Relaxed structures from a DFT study of Ti in place of Hf at the 180° domain wall on (100) in polar orthorhombic (Pca21) Hf0.5Zr0.5O2

They can include metastable forms and reference structures, such as a clean host or a free molecule. Learned potentials proposed many of the starting structures, and made any amorphous part.

The defect with the wall at one place (Hf31O128TiZr32), relaxed in r2SCAN+rVV10:
192
Lattice="5.0629 5.039 0 -5.0629 5.039 0 -0.0854 -0.0874 41.9046" pbc="T T T"
Hf 0.091 4.945 0.152
Hf 0.092 9.984 0.151
O -2.841 5.792 0.578
O 2.221 5.792 0.578
O -1.247 3.437 1.246
O -1.247 8.476 1.246
O 1.269 3.603 1.355
O 1.269 8.642 1.355
O -0.49 0.809 1.914
O -0.49 5.848 1.914
Zr -2.436 4.914 2.436
Zr 2.627 4.915 2.436
Hf 0.052 2.578 2.768
Hf 0.051 7.617 2.768
O -3.12 6.663 3.222
O 1.943 6.663 3.222
O -1.187 3.951 3.848
O 3.875 3.951 3.848
O -3.74 3.939 3.987
O 1.323 3.939 3.987
O -0.612 1.576 4.509
O -0.612 6.615 4.509
Zr -2.472 2.567 5.051
Zr -2.472 7.606 5.051
Hf 0.059 4.906 5.392
Hf 0.059 9.945 5.392
O -3.162 5.883 5.876
O 1.901 5.882 5.876
O -1.201 3.538 6.453
O -1.201 8.577 6.453
O 1.315 3.54 6.617
O 1.315 8.579 6.617
O -0.625 0.869 7.135
O -0.625 5.908 7.135
Zr -2.478 4.915 7.68
Zr 2.585 4.915 7.68
Hf 0.05 2.573 8.016
Hf 0.049 7.612 8.016
O -3.173 6.636 8.509
O 1.89 6.636 8.509
O -1.209 3.938 9.076
O 3.854 3.938 9.076
O -3.757 3.942 9.241
O 1.306 3.942 9.241
O -0.631 1.571 9.767
O -0.631 6.611 9.767
Zr -2.488 2.564 10.306
Zr 2.575 2.564 10.306
Hf 0.045 4.906 10.643
Hf 0.045 9.945 10.643
O -3.173 5.876 11.133
O 1.89 5.876 11.133
O -1.216 3.541 11.702
O -1.216 8.58 11.702
O 1.298 3.531 11.857
O 1.298 8.57 11.857
O -0.623 0.858 12.412
O -0.622 5.897 12.412
Zr -2.494 4.91 12.931
Zr 2.57 4.91 12.931
Hf 0.043 2.574 13.268
Hf 0.043 7.613 13.268
O -3.148 6.665 13.737
O 1.915 6.664 13.737
O -1.232 3.918 14.334
O 3.831 3.918 14.334
O -3.78 3.967 14.45
O 1.283 3.967 14.45
O -0.537 1.616 15.09
O -0.537 6.655 15.09
Zr -2.511 2.557 15.547
Zr 2.552 2.557 15.547
Hf 0.064 4.888 15.875
Hf 0.064 9.926 15.875
O -2.89 5.74 16.255
O 2.173 5.74 16.255
O 1.188 3.333 17.019
O -1.329 3.663 17.009
O 1.188 8.371 17.019
O -1.329 8.702 17.01
O 0.168 0.73 17.739
O 0.168 5.769 17.739
Zr -2.724 4.906 18.163
Zr 2.338 4.906 18.163
Hf -0.167 2.571 18.487
Hf -0.167 7.609 18.488
O -2.137 6.703 18.892
O 2.927 6.703 18.892
O -3.963 3.983 19.576
O 1.1 3.983 19.578
O -1.417 3.932 19.699
O 3.645 3.932 19.7
O 0.469 1.618 20.252
O 0.469 6.656 20.252
Zr 2.354 2.583 20.769
Zr 2.356 7.62 20.769
Hf -0.165 4.917 21.104
Hf 4.896 4.919 21.103
O -2.022 5.887 21.573
O 3.038 5.885 21.573
O 1.093 3.549 22.174
O 1.092 8.588 22.168
O -1.424 3.555 22.334
O -1.424 8.597 22.336
O 0.514 0.878 22.85
O 0.513 5.916 22.852
Zr -2.695 4.928 23.393
Zr 2.365 4.927 23.399
Hf -0.156 2.582 23.733
Hf -0.16 7.624 23.724
O -1.997 6.646 24.224
O 3.068 6.643 24.223
O -3.963 3.945 24.775
O 1.098 3.95 24.789
O 3.644 3.94 24.974
O -1.413 3.952 24.965
O 0.53 1.581 25.475
O 0.534 6.618 25.47
Zr -2.688 2.57 26.03
Zr 2.373 2.571 26.032
Hf -0.168 4.941 26.345
Hf 4.921 4.899 26.357
O -2.006 5.879 26.835
O 3.067 5.873 26.865
O 1.115 3.622 27.412
O 1.126 8.62 27.376
O -1.404 3.551 27.584
O -1.358 8.545 27.63
O 0.558 0.922 28.068
O 0.495 6.051 28.12
Zr -2.711 4.911 28.63
Zr 2.427 4.898 28.652
Hf -0.154 2.587 28.968
Ti -0.181 7.534 28.996
O -1.911 6.647 29.445
O 3.114 6.62 29.478
O 1.087 3.96 30.017
O 1.047 8.91 29.95
O -1.446 3.946 30.198
O 3.637 3.941 30.193
O 0.594 1.541 30.674
O 0.485 6.63 30.673
Zr 2.399 2.571 31.241
Zr 2.343 7.6 31.228
Hf -0.164 4.913 31.579
Hf 4.904 4.908 31.557
O -1.985 5.895 32.082
O 3.071 5.892 32.068
O 1.101 3.546 32.629
O 1.096 8.599 32.618
O -1.42 3.545 32.805
O -1.413 8.585 32.808
O 0.523 0.878 33.315
O 0.541 5.929 33.304
Zr -2.689 4.923 33.865
Zr 2.382 4.921 33.863
Hf -0.155 2.577 34.195
Hf -0.155 7.617 34.202
O -1.987 6.64 34.698
O 3.072 6.641 34.698
O -3.96 3.939 35.255
O 1.104 3.943 35.255
O -1.412 3.951 35.424
O 3.652 3.95 35.425
O 0.529 1.575 35.952
O 0.527 6.613 35.952
Zr -2.681 2.571 36.488
Zr 2.381 2.572 36.488
Hf -0.148 4.91 36.828
Hf 4.915 4.912 36.829
O -1.996 5.881 37.321
O 3.068 5.881 37.321
O 1.111 3.551 37.889
O 1.111 8.591 37.888
O -1.41 3.527 38.025
O -1.41 8.566 38.025
O 0.491 0.848 38.611
O 0.491 5.887 38.611
Zr -2.656 4.911 39.108
Zr 2.407 4.911 39.109
Hf -0.175 2.579 39.446
Hf -0.175 7.618 39.445
O -2.129 6.713 39.908
O 2.934 6.713 39.908
O -3.875 3.86 40.523
O 1.188 3.86 40.523
O -1.331 4.071 40.625
O 3.732 4.071 40.626
O 0.167 1.666 41.261
O 0.167 6.705 41.26
Zr -2.664 2.53 41.729
Zr 2.399 2.53 41.729

The defect with the wall at one place (Hf31O128TiZr32), relaxed in r2SCAN+rVV10:
192
Lattice="5.0629 5.039 0 -5.0629 5.039 0 -0.0854 -0.0874 41.9046" pbc="T T T"
Hf -4.954 4.936 0.165
Hf 0.109 4.936 0.165
O -2.824 5.784 0.591
O 2.236 5.786 0.591
O -1.227 3.431 1.257
O -1.228 8.47 1.258
O 1.289 3.595 1.369
O 1.289 8.635 1.37
O -0.472 0.804 1.925
O -0.472 5.842 1.927
Zr -2.416 4.908 2.449
Zr 2.646 4.908 2.449
Hf 0.072 2.571 2.781
Hf 0.072 7.61 2.782
O -3.102 6.656 3.236
O 1.963 6.656 3.236
O -1.166 3.945 3.859
O 3.897 3.945 3.858
O -3.718 3.932 4.004
O 1.344 3.933 4.003
O -0.594 1.57 4.521
O -0.594 6.607 4.521
Zr -2.449 2.563 5.066
Zr -2.45 7.601 5.066
Hf 0.081 4.901 5.405
Hf 0.082 9.943 5.404
O -3.142 5.881 5.893
O 1.917 5.883 5.893
O -1.178 3.535 6.465
O -1.176 8.574 6.459
O 1.339 3.539 6.637
O 1.339 8.581 6.639
O -0.609 0.869 7.144
O -0.608 5.907 7.147
Zr -2.453 4.914 7.701
Zr 2.609 4.914 7.694
Hf 0.071 2.567 8.033
Hf 0.074 7.608 8.024
O -3.159 6.626 8.531
O 1.907 6.629 8.532
O -1.182 3.935 9.087
O 3.878 3.929 9.072
O -3.729 3.926 9.277
O 1.328 3.938 9.267
O -0.62 1.564 9.773
O -0.624 6.601 9.767
Zr -2.459 2.557 10.334
Zr -2.461 7.596 10.332
Hf 0.083 4.928 10.645
Hf 0.057 9.925 10.658
O 1.917 5.868 11.138
O -3.155 5.861 11.168
O -1.201 3.61 11.712
O -1.213 8.611 11.673
O 1.318 3.54 11.886
O 1.273 8.533 11.932
O -0.645 0.913 12.366
O -0.583 6.043 12.418
Zr 2.625 4.903 12.932
Zr -2.512 4.889 12.953
Hf 0.068 2.576 13.267
Ti 0.096 7.525 13.295
O 1.825 6.638 13.745
O -3.199 6.61 13.779
O -1.13 8.9 14.248
O -1.171 3.951 14.317
O -3.721 3.932 14.493
O 1.363 3.936 14.5
O -0.681 1.531 14.972
O -0.57 6.621 14.972
Zr -2.483 2.563 15.542
Zr -2.427 7.591 15.529
Hf -4.989 4.9 15.856
Hf 0.079 4.904 15.879
O -3.159 5.886 16.368
O 1.898 5.889 16.384
O -1.186 3.539 16.927
O -1.181 8.592 16.916
O 1.336 3.54 17.108
O 1.328 8.58 17.111
O -0.612 0.873 17.611
O -0.63 5.924 17.6
Zr -2.466 4.916 18.165
Zr 2.605 4.918 18.166
Hf 0.068 2.57 18.494
Hf 0.068 7.61 18.501
O -3.162 6.631 19
O 1.896 6.631 19.001
O -1.188 3.938 19.553
O 3.875 3.934 19.552
O -3.737 3.94 19.733
O 1.328 3.94 19.732
O -0.624 1.566 20.241
O -0.622 6.604 20.241
Zr -2.467 2.565 20.792
Zr -2.468 7.603 20.792
Hf -5 4.91 21.127
Hf 0.063 4.908 21.126
O -3.165 5.886 21.625
O 1.898 5.886 21.625
O -1.194 3.545 22.183
O -1.195 8.584 22.182
O 1.321 3.539 22.354
O 1.321 8.578 22.355
O -0.62 0.873 22.877
O -0.62 5.912 22.876
Zr -2.473 4.917 23.418
Zr 2.589 4.917 23.418
Hf 0.061 2.575 23.755
Hf 0.061 7.614 23.754
O -3.159 6.643 24.247
O 1.904 6.643 24.247
O -1.199 3.939 24.812
O 3.864 3.939 24.812
O -3.748 3.95 24.97
O 1.315 3.95 24.97
O -0.607 1.584 25.524
O -0.606 6.623 25.523
Zr -2.476 2.572 26.043
Zr -2.476 7.611 26.043
Hf -5.001 4.908 26.38
Hf 0.062 4.908 26.381
O -3.13 5.857 26.85
O 1.933 5.857 26.851
O -1.212 3.564 27.445
O -1.212 8.603 27.445
O 1.302 3.515 27.563
O 1.302 8.554 27.563
O -0.517 0.828 28.203
O -0.517 5.867 28.203
Zr -2.491 4.925 28.659
Zr 2.572 4.925 28.659
Hf 0.084 2.595 28.988
Hf 0.084 7.633 28.988
O -2.87 6.781 29.367
O 2.193 6.781 29.367
O -1.307 3.82 30.121
O 3.756 3.819 30.121
O -3.853 4.149 30.133
O 1.209 4.149 30.132
O 0.189 1.714 30.853
O 0.189 6.753 30.853
Zr -2.702 2.577 31.275
Zr 2.361 2.577 31.275
Hf -0.145 4.912 31.601
Hf 4.918 4.912 31.601
O -2.115 5.817 32.004
O 2.947 5.817 32.004
O 1.124 3.501 32.692
O 1.124 8.54 32.692
O -1.394 3.549 32.807
O -1.394 8.588 32.807
O 0.487 0.825 33.368
O 0.487 5.864 33.369
Zr -2.682 4.901 33.88
Zr 2.38 4.901 33.88
Hf -0.144 2.567 34.217
Hf -0.144 7.606 34.217
O -2.008 6.642 34.681
O 3.055 6.642 34.681
O -3.945 3.935 35.289
O 1.118 3.935 35.289
O -1.398 3.936 35.433
O 3.665 3.936 35.433
O 0.524 1.573 35.977
O 0.524 6.612 35.977
Zr -2.672 2.56 36.501
Zr 2.391 2.56 36.501
Hf -0.134 4.897 36.844
Hf -0.134 9.936 36.844
O -1.99 5.864 37.324
O 3.072 5.865 37.324
O 1.127 3.537 37.909
O 1.127 8.576 37.909
O -1.395 3.514 38.035
O -1.395 8.554 38.035
O 0.5 0.832 38.627
O 0.501 5.872 38.627
Zr -2.641 4.899 39.121
Zr 2.422 4.9 39.121
Hf -0.158 2.569 39.459
Hf -0.159 7.607 39.459
O -2.118 6.704 39.916
O 2.947 6.703 39.919
O -3.857 3.85 40.539
O 1.206 3.852 40.539
O -1.314 4.061 40.636
O 3.749 4.062 40.637
O 0.182 1.657 41.274
O 0.176 6.696 41.274
Zr -2.645 2.523 41.742
Zr 2.419 2.521 41.741

The defect with the wall at one place (Hf31O128TiZr32), relaxed in r2SCAN+rVV10:
192
Lattice="5.0629 5.039 0 -5.0629 5.039 0 -0.0854 -0.0874 41.9046" pbc="T T T"
Hf -4.967 4.944 0.157
Hf 0.096 4.944 0.157
O -2.839 5.792 0.583
O 2.224 5.792 0.583
O -1.243 3.437 1.251
O -1.243 8.475 1.251
O 1.273 3.603 1.361
O 1.273 8.641 1.361
O -0.487 0.809 1.919
O -0.487 5.848 1.919
Zr -2.433 4.913 2.441
Zr 2.63 4.914 2.441
Hf 0.055 2.578 2.775
Hf 0.055 7.617 2.774
O -3.117 6.662 3.228
O 1.946 6.662 3.228
O -1.184 3.95 3.853
O 3.879 3.95 3.853
O -3.736 3.938 3.994
O 1.326 3.938 3.994
O -0.609 1.575 4.515
O -0.609 6.614 4.515
Zr -2.469 2.566 5.058
Zr -2.469 7.605 5.058
Hf 0.062 4.905 5.398
Hf 0.063 9.944 5.398
O -3.158 5.881 5.882
O 1.905 5.881 5.882
O -1.198 3.537 6.46
O -1.198 8.576 6.46
O 1.318 3.539 6.624
O 1.318 8.578 6.624
O -0.622 0.868 7.142
O -0.622 5.907 7.142
Zr -2.475 4.914 7.687
Zr 2.588 4.914 7.687
Hf 0.053 2.571 8.023
Hf 0.052 7.61 8.023
O -3.17 6.635 8.516
O 1.893 6.635 8.516
O -1.206 3.937 9.083
O 3.857 3.937 9.083
O -3.754 3.941 9.248
O 1.309 3.941 9.248
O -0.628 1.57 9.774
O -0.628 6.609 9.774
Zr -2.485 2.562 10.313
Zr -2.485 7.601 10.313
Hf 0.048 4.904 10.65
Hf 0.048 9.943 10.651
O -3.17 5.875 11.141
O 1.893 5.875 11.141
O -1.213 3.54 11.71
O -1.213 8.579 11.71
O 1.301 3.53 11.864
O 1.301 8.568 11.864
O -0.619 0.856 12.42
O -0.619 5.895 12.42
Zr -2.491 4.908 12.938
Zr 2.572 4.908 12.938
Hf 0.046 2.573 13.276
Hf 0.046 7.611 13.276
O -3.145 6.663 13.745
O 1.918 6.662 13.746
O -1.229 3.916 14.342
O 3.833 3.916 14.342
O -3.777 3.966 14.457
O 1.285 3.966 14.458
O -0.533 1.614 15.098
O -0.534 6.653 15.099
Zr -2.508 2.555 15.555
Zr 2.554 2.556 15.554
Hf 0.066 4.885 15.883
Hf 0.067 9.925 15.882
O -2.887 5.738 16.262
O 2.174 5.738 16.265
O 1.19 3.33 17.027
O -1.327 3.66 17.019
O 1.189 8.369 17.023
O -1.328 8.702 17.02
O 0.174 0.726 17.748
O 0.169 5.767 17.748
Zr -2.722 4.905 18.17
Zr 2.339 4.904 18.174
Hf -0.164 2.565 18.499
Hf -0.166 7.609 18.49
O -2.134 6.703 18.904
O 2.932 6.698 18.904
O -3.959 3.973 19.576
O 1.1 3.979 19.584
O -1.412 3.932 19.709
O 3.646 3.922 19.717
O 0.47 1.615 20.263
O 0.476 6.651 20.254
Zr 2.352 2.577 20.784
Zr 2.355 7.615 20.785
Hf -0.179 4.936 21.1
Hf 4.908 4.894 21.115
O -2.043 5.864 21.556
O 3.033 5.859 21.59
O 1.102 3.612 22.18
O 1.106 8.6 22.157
O -1.417 3.554 22.333
O -1.374 8.547 22.375
O 0.533 0.91 22.829
O 0.47 6.04 22.877
Zr -2.72 4.915 23.382
Zr 2.414 4.899 23.401
Hf -0.162 2.589 23.719
Ti -0.181 7.545 23.74
O 3.095 6.626 24.219
O -1.929 6.653 24.185
O 1.045 8.92 24.71
O 1.082 3.966 24.773
O -1.451 3.946 24.948
O 3.635 3.942 24.937
O 0.581 1.549 25.426
O 0.472 6.639 25.42
Zr 2.393 2.573 25.987
Zr 2.336 7.603 25.977
Hf -0.17 4.916 26.328
Hf 4.899 4.909 26.307
O -1.993 5.898 26.83
O 3.064 5.894 26.814
O 1.096 3.547 27.378
O 1.09 8.599 27.369
O -1.426 3.55 27.557
O -1.419 8.589 27.558
O 0.538 5.933 28.049
O 0.518 0.879 28.062
Zr -2.696 4.926 28.615
Zr 2.374 4.923 28.613
Hf -0.159 2.578 28.943
Hf -0.158 7.619 28.951
O -1.988 6.638 29.449
O 3.071 6.639 29.448
O -3.966 3.942 30.003
O 1.098 3.946 30.003
O -1.419 3.946 30.183
O 3.645 3.946 30.183
O 0.533 1.573 30.69
O 0.531 6.611 30.689
Zr -2.685 2.569 31.241
Zr 2.376 2.57 31.242
Hf -0.154 4.914 31.575
Hf 4.91 4.916 31.576
O -1.987 5.893 32.076
O 3.077 5.892 32.076
O 1.103 3.55 32.633
O 1.103 8.589 32.632
O -1.412 3.545 32.807
O -1.412 8.584 32.807
O 0.533 0.88 33.322
O 0.534 5.919 33.321
Zr -2.68 4.921 33.869
Zr 2.382 4.921 33.869
Hf -0.15 2.578 34.205
Hf -0.15 7.617 34.203
O -1.987 6.641 34.701
O 3.076 6.641 34.701
O -3.954 3.941 35.261
O 1.109 3.942 35.262
O -1.407 3.951 35.428
O 3.656 3.951 35.428
O 0.531 1.577 35.959
O 0.531 6.615 35.958
Zr -2.678 2.571 36.493
Zr 2.385 2.572 36.493
Hf -0.144 4.911 36.834
Hf 4.919 4.911 36.834
O -1.992 5.88 37.325
O 3.071 5.88 37.325
O 1.115 3.551 37.894
O 1.116 8.59 37.894
O -1.406 3.527 38.029
O -1.406 8.566 38.029
O 0.494 0.847 38.616
O 0.495 5.886 38.616
Zr -2.652 4.911 39.114
Zr 2.411 4.91 39.114
Hf -0.171 2.579 39.451
Hf -0.171 7.618 39.451
O -2.125 6.713 39.913
O 2.937 6.713 39.912
O -3.87 3.86 40.529
O 1.192 3.86 40.529
O -1.327 4.071 40.63
O 3.736 4.071 40.63
O 0.17 1.665 41.265
O 0.171 6.705 41.265
Zr -2.66 2.53 41.734
Zr 2.402 2.529 41.734

The defect with the wall at one place (Hf31O128TiZr32), relaxed in r2SCAN+rVV10:
192
Lattice="5.0629 5.039 0 -5.0629 5.039 0 -0.0854 -0.0874 41.9046" pbc="T T T"
Hf -4.965 4.945 0.157
Hf 0.097 4.945 0.157
O -2.836 5.793 0.584
O 2.227 5.793 0.584
O -1.241 3.439 1.252
O -1.241 8.478 1.252
O 1.275 3.604 1.362
O 1.276 8.643 1.362
O -0.484 0.812 1.919
O -0.484 5.851 1.919
Zr -2.43 4.917 2.442
Zr 2.633 4.917 2.442
Hf 0.058 2.58 2.775
Hf 0.058 7.619 2.775
O -3.114 6.665 3.229
O 1.949 6.665 3.229
O -1.181 3.954 3.854
O 3.882 3.954 3.854
O -3.733 3.941 3.995
O 1.329 3.941 3.995
O -0.607 1.578 4.515
O -0.607 6.617 4.515
Zr -2.465 2.57 5.059
Zr -2.465 7.609 5.059
Hf 0.066 4.91 5.399
Hf 0.066 9.949 5.399
O -3.157 5.888 5.884
O 1.906 5.887 5.884
O -1.195 3.543 6.46
O -1.195 8.582 6.46
O 1.321 3.545 6.627
O 1.322 8.584 6.627
O -0.621 0.875 7.141
O -0.621 5.914 7.141
Zr -2.472 4.921 7.688
Zr 2.591 4.921 7.688
Hf 0.055 2.577 8.024
Hf 0.055 7.616 8.024
O -3.17 6.639 8.519
O 1.893 6.639 8.519
O -1.203 3.944 9.083
O 3.86 3.944 9.083
O -3.75 3.946 9.254
O 1.313 3.946 9.254
O -0.632 1.575 9.769
O -0.632 6.614 9.769
Zr -2.482 2.57 10.316
Zr 2.581 2.57 10.316
Hf 0.048 4.913 10.651
Hf 0.048 9.952 10.652
O -3.177 5.889 11.148
O 1.886 5.889 11.148
O -1.21 3.549 11.71
O -1.21 8.588 11.71
O 1.305 3.543 11.878
O 1.305 8.582 11.878
O -0.634 0.876 12.403
O -0.634 5.915 12.402
Zr -2.49 4.922 12.943
Zr 2.573 4.921 12.943
Hf 0.044 2.58 13.279
Hf 0.044 7.618 13.28
O -3.175 6.648 13.771
O 1.888 6.648 13.772
O -1.217 3.944 14.339
O 3.846 3.944 14.339
O -3.765 3.955 14.493
O 1.297 3.955 14.494
O -0.624 1.589 15.049
O -0.624 6.627 15.049
Zr -2.494 2.576 15.568
Zr 2.567 2.576 15.568
Hf 0.042 4.91 15.907
Hf 0.043 9.951 15.905
O -3.148 5.86 16.375
O 1.913 5.86 16.378
O -1.234 3.568 16.973
O -1.233 8.607 16.972
O 1.28 3.516 17.087
O 1.283 8.557 17.085
O -0.533 0.826 17.728
O -0.539 5.871 17.728
Zr -2.513 4.932 18.185
Zr 2.551 4.927 18.185
Hf 0.059 2.596 18.518
Hf 0.065 7.64 18.505
O -2.896 6.787 18.896
O 2.187 6.786 18.893
O -1.328 3.832 19.653
O 3.73 3.813 19.654
O -3.876 4.147 19.651
O 1.183 4.156 19.653
O 0.161 1.714 20.38
O 0.182 6.754 20.364
Zr 2.331 2.581 20.806
Zr 2.332 7.612 20.808
Hf -0.181 4.935 21.112
Hf 4.902 4.891 21.129
O -2.147 5.814 21.503
O 2.923 5.799 21.538
O 1.098 3.566 22.211
O 1.094 8.544 22.205
O -1.42 3.563 22.329
O -1.378 8.55 22.367
O 0.491 0.863 22.858
O 0.433 5.993 22.899
Zr -2.731 4.904 23.388
Zr 2.399 4.883 23.405
Hf -0.17 2.579 23.72
Ti -0.177 7.542 23.731
O 3.07 6.626 24.195
O -1.954 6.653 24.163
O 1.045 8.92 24.728
O 1.078 3.958 24.783
O -1.452 3.933 24.946
O 3.635 3.929 24.931
O 0.565 1.548 25.431
O 0.458 6.638 25.418
Zr 2.39 2.564 25.983
Zr 2.331 7.594 25.977
Hf -0.172 4.907 26.327
Hf 4.898 4.898 26.306
O -2.002 5.885 26.821
O 3.055 5.881 26.804
O 1.095 3.537 27.38
O 1.09 8.587 27.374
O -1.427 3.542 27.555
O -1.42 8.58 27.555
O 0.533 5.923 28.047
O 0.513 0.868 28.063
Zr -2.698 4.917 28.614
Zr 2.373 4.915 28.61
Hf -0.159 2.571 28.941
Hf -0.159 7.612 28.95
O -1.99 6.631 29.446
O 3.068 6.632 29.444
O -3.966 3.936 30.004
O 1.097 3.94 30.002
O -1.419 3.939 30.181
O 3.645 3.939 30.181
O 0.532 1.568 30.689
O 0.53 6.604 30.688
Zr -2.686 2.563 31.24
Zr 2.375 2.565 31.24
Hf -0.154 4.908 31.574
Hf 4.91 4.91 31.575
O -1.987 5.887 32.074
O 3.077 5.887 32.074
O 1.104 3.545 32.632
O 1.104 8.583 32.631
O -1.411 3.54 32.806
O -1.412 8.579 32.806
O 0.534 0.875 33.321
O 0.534 5.914 33.32
Zr -2.679 4.917 33.867
Zr 2.383 4.917 33.868
Hf -0.149 2.574 34.204
Hf -0.149 7.612 34.203
O -1.986 6.638 34.701
O 3.077 6.638 34.701
O -3.953 3.938 35.261
O 1.11 3.938 35.261
O -1.405 3.947 35.427
O 3.658 3.947 35.427
O 0.532 1.574 35.958
O 0.532 6.612 35.958
Zr -2.676 2.569 36.492
Zr 2.387 2.569 36.492
Hf -0.142 4.908 36.833
Hf 4.921 4.908 36.833
O -1.99 5.878 37.325
O 3.072 5.878 37.324
O 1.117 3.55 37.894
O 1.117 8.589 37.894
O -1.404 3.525 38.029
O -1.404 8.564 38.029
O 0.496 0.846 38.616
O 0.496 5.885 38.616
Zr -2.65 4.91 39.113
Zr 2.413 4.91 39.113
Hf -0.169 2.578 39.451
Hf -0.169 7.617 39.451
O -2.124 6.713 39.913
O 2.939 6.712 39.913
O -3.869 3.86 40.529
O 1.194 3.86 40.529
O -1.325 4.071 40.63
O 3.738 4.071 40.63
O 0.171 1.666 41.266
O 0.171 6.705 41.266
Zr -2.657 2.531 41.734
Zr 2.406 2.531 41.734

The defect with the wall at one place (Hf31O128TiZr32), relaxed in r2SCAN+rVV10:
192
Lattice="5.0629 5.039 0 -5.0629 5.039 0 -0.0854 -0.0874 41.9046" pbc="T T T"
Hf -4.961 4.946 0.156
Hf 0.102 4.946 0.156
O -2.833 5.793 0.584
O 2.23 5.793 0.584
O -1.237 3.437 1.25
O -1.237 8.476 1.25
O 1.278 3.603 1.361
O 1.278 8.642 1.361
O -0.481 0.809 1.918
O -0.481 5.848 1.919
Zr -2.426 4.913 2.441
Zr 2.637 4.913 2.441
Hf 0.061 2.577 2.774
Hf 0.061 7.616 2.774
O -3.112 6.661 3.229
O 1.951 6.661 3.229
O -1.178 3.949 3.853
O 3.885 3.949 3.853
O -3.73 3.936 3.995
O 1.333 3.936 3.995
O -0.604 1.572 4.514
O -0.604 6.611 4.514
Zr -2.462 2.563 5.058
Zr -2.462 7.602 5.058
Hf 0.069 4.904 5.398
Hf 0.069 9.943 5.398
O -3.154 5.88 5.885
O 1.909 5.88 5.885
O -1.191 3.534 6.459
O -1.191 8.573 6.459
O 1.325 3.538 6.628
O 1.325 8.576 6.628
O -0.62 0.866 7.14
O -0.62 5.905 7.14
Zr -2.468 4.91 7.689
Zr 2.595 4.911 7.689
Hf 0.058 2.567 8.024
Hf 0.058 7.606 8.024
O -3.169 6.627 8.521
O 1.894 6.627 8.521
O -1.2 3.931 9.083
O 3.863 3.931 9.083
O -3.747 3.933 9.257
O 1.317 3.933 9.257
O -0.631 1.561 9.767
O -0.631 6.6 9.767
Zr -2.479 2.555 10.318
Zr -2.479 7.594 10.318
Hf 0.05 4.901 10.652
Hf 0.05 9.939 10.652
O -3.179 5.878 11.151
O 1.884 5.878 11.151
O -1.208 3.534 11.71
O -1.208 8.573 11.71
O 1.307 3.531 11.885
O 1.308 8.57 11.885
O -0.64 0.864 12.397
O -0.64 5.903 12.397
Zr -2.487 4.906 12.946
Zr 2.576 4.905 12.946
Hf 0.043 2.562 13.281
Hf 0.043 7.6 13.281
O -3.185 6.623 13.779
O 1.878 6.623 13.779
O -1.216 3.925 14.339
O 3.847 3.925 14.339
O -3.764 3.931 14.51
O 1.3 3.931 14.51
O -0.642 1.558 15.032
O -0.642 6.596 15.03
Zr -2.496 2.552 15.573
Zr -2.496 7.59 15.573
Hf 0.037 4.893 15.91
Hf 0.038 9.934 15.909
O -3.183 5.865 16.403
O 1.878 5.868 16.406
O -1.224 3.527 16.97
O -1.223 8.568 16.968
O 1.29 3.519 17.127
O 1.292 8.56 17.127
O -0.634 0.845 17.678
O -0.635 5.885 17.672
Zr -2.5 4.898 18.2
Zr 2.561 4.898 18.198
Hf 0.033 2.557 18.541
Hf 0.034 7.6 18.531
O -3.163 6.648 19.007
O 1.899 6.644 19.02
O -1.236 3.908 19.605
O 3.822 3.903 19.601
O -3.785 3.942 19.724
O 1.277 3.95 19.721
O -0.567 6.628 20.329
O -0.564 1.596 20.358
Zr -2.521 2.546 20.827
Zr 2.547 2.539 20.821
Hf 0.063 4.888 21.131
Hf 0.051 9.895 21.145
O -2.949 5.731 21.516
O 2.156 5.72 21.538
O 1.183 3.364 22.292
O -1.333 3.696 22.267
O 1.167 8.345 22.318
O -1.301 8.635 22.283
O 0.103 0.73 22.989
O 0.081 5.924 22.964
Zr -2.755 4.907 23.422
Zr 2.436 4.867 23.424
Hf -0.172 2.578 23.74
Ti -0.17 7.544 23.731
O -2.133 6.721 24.12
O 2.938 6.699 24.139
O -3.978 3.971 24.806
O 1.111 4.028 24.807
O -1.421 3.938 24.931
O 3.677 3.908 24.919
O 0.408 6.696 25.418
O 0.493 1.624 25.477
Zr 2.382 2.586 25.985
Zr 2.333 7.625 25.978
Hf -0.164 4.928 26.325
Hf 4.903 4.914 26.316
O -2.021 5.89 26.799
O 3.027 5.881 26.775
O 1.096 3.554 27.393
O 1.092 8.591 27.398
O -1.422 3.56 27.544
O -1.417 8.601 27.552
O 0.522 5.938 28.046
O 0.509 0.878 28.072
Zr -2.695 4.931 28.612
Zr 2.371 4.932 28.605
Hf -0.155 2.59 28.94
Hf -0.156 7.633 28.952
O -1.994 6.651 29.438
O 3.064 6.654 29.432
O -3.961 3.957 30.013
O 1.101 3.959 30.004
O -1.415 3.956 30.176
O 3.648 3.957 30.178
O 0.528 1.588 30.692
O 0.531 6.622 30.687
Zr -2.682 2.578 31.237
Zr 2.378 2.579 31.237
Hf -0.149 4.922 31.572
Hf 4.914 4.925 31.574
O -1.986 5.9 32.07
O 3.077 5.899 32.07
O 1.108 3.556 32.632
O 1.109 8.594 32.632
O -1.407 3.552 32.802
O -1.407 8.592 32.803
O 0.537 0.885 33.321
O 0.536 5.924 33.319
Zr -2.676 4.927 33.865
Zr 2.387 4.927 33.865
Hf -0.145 2.585 34.202
Hf -0.145 7.624 34.201
O -1.983 6.648 34.698
O 3.081 6.648 34.698
O -3.948 3.948 35.26
O 1.114 3.947 35.26
O -1.401 3.956 35.425
O 3.661 3.956 35.425
O 0.535 1.583 35.957
O 0.535 6.621 35.956
Zr -2.672 2.576 36.49
Zr 2.391 2.576 36.49
Hf -0.138 4.916 36.831
Hf 4.925 4.916 36.831
O -1.987 5.885 37.323
O 3.076 5.885 37.323
O 1.121 3.555 37.892
O 1.121 8.594 37.892
O -1.4 3.531 38.027
O -1.4 8.57 38.027
O 0.5 0.851 38.615
O 0.501 5.89 38.615
Zr -2.646 4.913 39.111
Zr 2.417 4.913 39.111
Hf -0.165 2.582 39.449
Hf -0.165 7.621 39.449
O -2.119 6.715 39.912
O 2.944 6.715 39.912
O -3.864 3.862 40.528
O 1.199 3.862 40.527
O -1.321 4.074 40.63
O 3.742 4.073 40.63
O 0.177 1.667 41.264
O 0.177 6.706 41.264
Zr -2.654 2.531 41.733
Zr 2.408 2.531 41.733
